Relaxed structures from a DFT study of aniline adsorbed on a free monolayer of MoS2

They can include metastable forms and reference structures, such as a clean host or a free molecule. Learned potentials proposed many of the starting structures, and made any amorphous part.

A slab (C6H7Mo16NS32), relaxed in r2SCAN+rVV10 with the first atom held:
62
Lattice="12.6927 0 0 -6.3464 10.9922 0 0 0 24" pbc="T T F"
S 1.587 0.916 5
S 4.76 0.916 5.005
S 7.929 0.916 5.006
S 11.101 0.917 5.002
S -0.002 3.666 4.995
S 3.172 3.666 5.001
S 6.344 3.665 5.004
S 9.516 3.665 5.001
S -1.588 6.416 5.004
S 1.583 6.416 5.004
S 4.758 6.415 5.006
S 7.931 6.415 5.006
S -3.173 9.162 5.006
S -0.002 9.161 5.009
S 3.169 9.162 5.006
S 6.344 9.161 5.006
Mo -0.002 1.835 6.553
Mo 3.173 1.835 6.557
Mo 6.345 1.834 6.562
Mo 9.516 1.835 6.558
Mo -1.588 4.581 6.555
Mo 1.583 4.581 6.555
Mo 4.758 4.582 6.558
Mo 7.931 4.582 6.558
Mo -3.175 7.329 6.561
Mo -0.002 7.328 6.563
Mo 3.17 7.329 6.561
Mo 6.344 7.33 6.562
Mo -4.761 10.079 6.559
Mo -1.588 10.078 6.563
Mo 1.584 10.078 6.563
Mo 4.757 10.078 6.559
S 1.586 0.923 8.11
S 4.756 0.919 8.116
S 7.932 0.919 8.117
S 11.105 0.922 8.111
S -0.002 3.664 8.104
S 3.169 3.667 8.113
S 6.344 3.667 8.115
S 9.519 3.667 8.113
S -1.589 6.408 8.117
S 1.585 6.408 8.117
S 4.757 6.412 8.116
S 7.932 6.412 8.116
S -3.176 9.162 8.117
S -0.002 9.16 8.119
S 3.172 9.162 8.117
S 6.345 9.165 8.117
H 11.918 0.275 10.946
H 0.901 0.315 10.953
C 0.019 2.132 11.211
H 10.562 2.256 11.208
H 2.16 2.358 11.213
C -1.204 2.819 11.208
C 1.207 2.877 11.211
C -1.23 4.206 11.221
C 1.167 4.263 11.224
H -2.186 4.717 11.22
H 2.098 4.819 11.226
C -0.048 4.942 11.23
H -0.074 6.024 11.242
N 0.051 0.751 11.274

A slab (C6H7Mo16NS32), relaxed in r2SCAN+rVV10 with the first atom held:
62
Lattice="12.6927 0 0 -6.3464 10.9922 0 0 0 24" pbc="T T F"
S 1.587 0.916 5
S 4.768 0.915 5.003
S 7.942 0.916 5.011
S 11.111 0.916 5.013
S 0.005 3.666 5.007
S 3.178 3.669 5.004
S 6.354 3.667 5.009
S 9.525 3.665 5.012
S -1.579 6.414 5.01
S 1.593 6.417 5.011
S 4.766 6.417 5.011
S 7.938 6.414 5.012
S -3.167 9.16 5.006
S 0.009 9.161 5.01
S 3.181 9.163 5.015
S 6.35 9.162 5.012
Mo 0.008 1.833 6.563
Mo 3.178 1.833 6.554
Mo 6.353 1.833 6.561
Mo 9.527 1.833 6.568
Mo -1.58 4.582 6.565
Mo 1.592 4.583 6.562
Mo 4.766 4.582 6.561
Mo 7.939 4.582 6.567
Mo -3.167 7.33 6.564
Mo 0.006 7.33 6.567
Mo 3.18 7.33 6.569
Mo 6.353 7.331 6.568
Mo -4.753 10.08 6.562
Mo -1.58 10.076 6.561
Mo 1.593 10.078 6.569
Mo 4.768 10.079 6.571
S 1.598 0.92 8.11
S 4.763 0.916 8.111
S 7.937 0.919 8.122
S 11.118 0.92 8.126
S 0.008 3.665 8.12
S 3.176 3.664 8.112
S 6.349 3.663 8.12
S 9.527 3.666 8.123
S -1.581 6.414 8.121
S 1.592 6.412 8.122
S 4.766 6.412 8.122
S 7.941 6.415 8.122
S -3.167 9.164 8.118
S 0.004 9.163 8.122
S 3.18 9.162 8.125
S 6.358 9.165 8.125
H 5.109 1.967 10.878
H 4.262 3.413 10.889
C 3.095 0.362 11.206
C 3.106 1.764 11.195
C 1.88 2.444 11.221
N 4.3 2.462 11.22
H 1.873 3.529 11.211
H -2.31 10.814 11.184
C 0.68 0.348 11.304
C 0.686 1.739 11.279
H -0.25 2.286 11.3
H -4.437 9.577 11.274
C -4.452 10.661 11.264
H 6.092 10.795 11.351

A slab (C6H7Mo16NS32), relaxed in r2SCAN+rVV10 with the first atom held:
62
Lattice="12.6927 0 0 -6.3464 10.9922 0 0 0 24" pbc="T T F"
S 1.587 0.916 5
S 4.759 0.915 5.002
S 7.932 0.916 4.999
S 11.108 0.92 4.995
S 0.002 3.666 5.004
S 3.171 3.663 5.003
S 6.347 3.663 5
S 9.522 3.666 5
S -1.584 6.412 5.005
S 1.586 6.411 5.005
S 4.759 6.411 4.997
S 7.938 6.412 4.997
S -3.171 9.159 5.001
S -0.002 9.158 5.003
S 3.172 9.159 4.996
S 6.349 9.161 4.989
Mo 6.348 7.33 6.547
Mo 4.762 10.077 6.546
Mo 0.001 1.831 6.556
Mo 3.173 1.831 6.557
Mo 6.347 1.832 6.556
Mo 9.52 1.832 6.552
Mo -1.586 4.58 6.559
Mo 1.588 4.58 6.561
Mo 4.761 4.579 6.554
Mo 7.934 4.581 6.554
Mo -3.173 7.329 6.558
Mo 0.001 7.328 6.561
Mo 3.175 7.329 6.555
Mo -4.761 10.075 6.553
Mo -1.587 10.075 6.558
Mo 1.587 10.077 6.553
S 1.585 0.911 8.112
S 4.76 0.916 8.113
S 7.935 0.916 8.109
S 11.105 0.912 8.107
S 0 3.661 8.114
S 3.176 3.663 8.113
S 6.347 3.665 8.11
S 9.519 3.663 8.111
S -1.588 6.412 8.115
S 1.592 6.414 8.116
S 4.767 6.413 8.107
S 7.929 6.414 8.11
S -3.178 9.161 8.114
S 0.002 9.162 8.114
S 3.177 9.165 8.105
S 6.342 9.159 8.099
H 2.997 8.168 10.94
H 3.876 6.741 10.965
H -0.225 0.636 11.182
H 6.274 6.686 11.241
C 6.241 7.771 11.226
C 4.999 8.421 11.209
C 7.419 8.504 11.238
C 4.978 9.823 11.187
C -5.299 9.895 11.227
H 4.024 10.34 11.172
H -4.377 10.463 11.237
C 6.163 10.544 11.198
N 3.822 7.698 11.279
H -4.325 7.979 11.252

A slab (C6H7Mo16NS32), relaxed in r2SCAN+rVV10 with the first atom held:
62
Lattice="12.6927 0 0 -6.3464 10.9922 0 0 0 24" pbc="T T F"
S 1.587 0.916 5
S 4.763 0.912 5.004
S 7.935 0.915 5.003
S 11.106 0.918 4.998
S -0.001 3.664 5.002
S 3.175 3.66 5
S 6.351 3.66 5.003
S 9.521 3.663 5.006
S -1.586 6.41 5.006
S 1.584 6.41 4.998
S 4.764 6.408 4.996
S 7.937 6.409 5.005
S -3.168 9.156 5.003
S 0.002 9.157 5.003
S 3.174 9.159 4.991
S 6.35 9.157 4.996
Mo 3.174 7.327 6.547
Mo 4.76 10.074 6.548
Mo 0.001 1.83 6.555
Mo 3.175 1.829 6.557
Mo 6.35 1.828 6.56
Mo 9.521 1.829 6.559
Mo -1.585 4.578 6.561
Mo 1.588 4.578 6.555
Mo 4.762 4.577 6.553
Mo 7.935 4.578 6.562
Mo -3.171 7.326 6.562
Mo 0.003 7.326 6.559
Mo 6.348 7.326 6.554
Mo -4.757 10.075 6.553
Mo -1.583 10.073 6.56
Mo 1.591 10.072 6.555
S 1.587 0.913 8.111
S 4.762 0.913 8.114
S 7.937 0.908 8.116
S 11.109 0.909 8.11
S 0.004 3.661 8.113
S 3.175 3.663 8.111
S 6.346 3.662 8.114
S 9.522 3.66 8.116
S -1.583 6.411 8.116
S 1.593 6.411 8.11
S 4.756 6.41 8.105
S 7.93 6.412 8.116
S -3.173 9.16 8.114
S 0.008 9.159 8.116
S 3.181 9.154 8.101
S 6.345 9.162 8.105
H 5.736 6.668 10.918
H 6.597 8.106 10.91
H 9.778 0.53 11.245
H 3.341 6.579 11.201
N 5.779 7.62 11.245
C 3.359 7.664 11.208
C 4.593 8.33 11.197
C 2.173 8.382 11.246
C 4.597 9.732 11.202
H 5.544 10.261 11.19
C 3.403 10.439 11.239
H 1.231 7.845 11.257
C 2.181 9.774 11.265
H 1.253 10.329 11.296
